Relaxed structures: Im-3m Na(110) on I4/mcm Co2B(101)

4 cells of Na(110) on 3 of Co2B(101), with [001] along [1-1-1]; the film is strained by +1.7% and −5.0% in the plane and +1.5% along its normal. The learned potential PET-MAD placed the film on the substrate, for up to three pairs of terminations. DFT then relaxed up to 6 Å on each side of the interface, with the rest of the substrate held and the rest of the film rigid, and the same atoms of each slab alone.

The interface (B21Co42Na16), relaxed in r2SCAN+rVV10:
79
Lattice="4.0712 0 0 -0.7537 11.7545 0 0 0 34.56" pbc="T T F"
Co 2.08 3.617 6.653
Co 3.186 7.536 6.653
Co 0.221 11.454 6.653
B 2.011 1.522 6.915
B 3.117 5.44 6.915
B 0.151 9.358 6.915
Co -0.025 2.024 7.177
Co 1.081 5.943 7.177
Co 2.187 9.861 7.177
Co 2.941 0.182 8.259
Co -0.025 4.101 8.259
Co 1.081 8.019 8.259
B 0.905 0.685 8.521
B 2.011 4.603 8.521
B 3.117 8.521 8.521
Co 1.942 2.508 8.783
Co 3.047 6.426 8.783
Co 0.082 10.344 8.783
Co 3.94 1.944 9.865
Co 0.974 5.862 9.865
Co 2.08 9.78 9.865
B 0.905 3.766 10.127
B 2.011 7.684 10.127
B 3.117 11.602 10.127
Co 1.835 0.351 10.389
Co 2.941 4.269 10.389
Co -0.025 8.187 10.389
Co 1.835 2.427 11.471
Co 2.941 6.345 11.471
Co -0.025 10.263 11.471
B 3.87 2.929 11.732
B 0.905 6.847 11.732
B 2.011 10.766 11.732
Co 3.801 0.834 11.994
Co 0.836 4.752 11.994
Co 1.942 8.67 11.994
Co 1.728 0.259 13.082
Co 2.833 4.18 13.081
Co -0.131 8.097 13.079
B 2.767 2.087 13.338
B -0.2 6.013 13.339
B 0.906 9.93 13.347
Co 0.73 2.586 13.593
Co 1.835 6.498 13.598
Co 2.944 10.427 13.596
Co 0.72 4.655 14.65
Co 1.847 8.572 14.631
Co 3.702 0.735 14.662
B 1.632 1.248 14.961
B 2.734 5.166 14.997
B -0.22 9.087 14.964
Co 2.709 3.057 15.227
Co -0.279 6.976 15.236
Co 0.845 10.91 15.247
Co 0.649 2.557 16.312
Co 1.728 6.462 16.344
Co 2.862 10.387 16.33
B 1.717 4.407 16.443
B 0.589 0.48 16.517
B 2.811 8.34 16.455
Co 2.608 0.951 16.739
Co 0.787 8.72 16.71
Co 3.749 4.791 16.768
Na 3.474 7.269 18.762
Na 1.181 10.606 18.763
Na 0.12 1.69 19.023
Na 1.738 4.47 19.032
Na 1.547 7.5 21.945
Na -0.659 10.415 21.949
Na 2.028 1.586 22.043
Na -0.262 4.554 22.059
Na -0.065 1.614 25.081
Na 1.783 4.552 25.081
Na -0.442 7.491 25.081
Na 1.406 10.429 25.081
Na 1.978 1.614 28.025
Na -0.247 4.553 28.025
Na 1.601 7.491 28.025
Na -0.623 10.43 28.025

The strained slab of Im-3m Na(110) alone (Na16), relaxed in r2SCAN+rVV10:
16
Lattice="4.0712 0 0 -0.7537 11.7545 0 0 0 22.4" pbc="T T F"
Na -0.059 1.627 6.771
Na 1.787 4.569 6.794
Na -0.434 7.503 6.787
Na 1.413 10.445 6.794
Na 1.969 1.606 9.712
Na -0.265 4.549 9.723
Na 1.592 7.485 9.719
Na -0.633 10.429 9.722
Na -0.062 1.614 12.685
Na 1.785 4.552 12.685
Na -0.439 7.491 12.685
Na 1.408 10.43 12.685
Na 1.98 1.614 15.629
Na -0.244 4.553 15.629
Na 1.603 7.492 15.629
Na -0.621 10.43 15.629
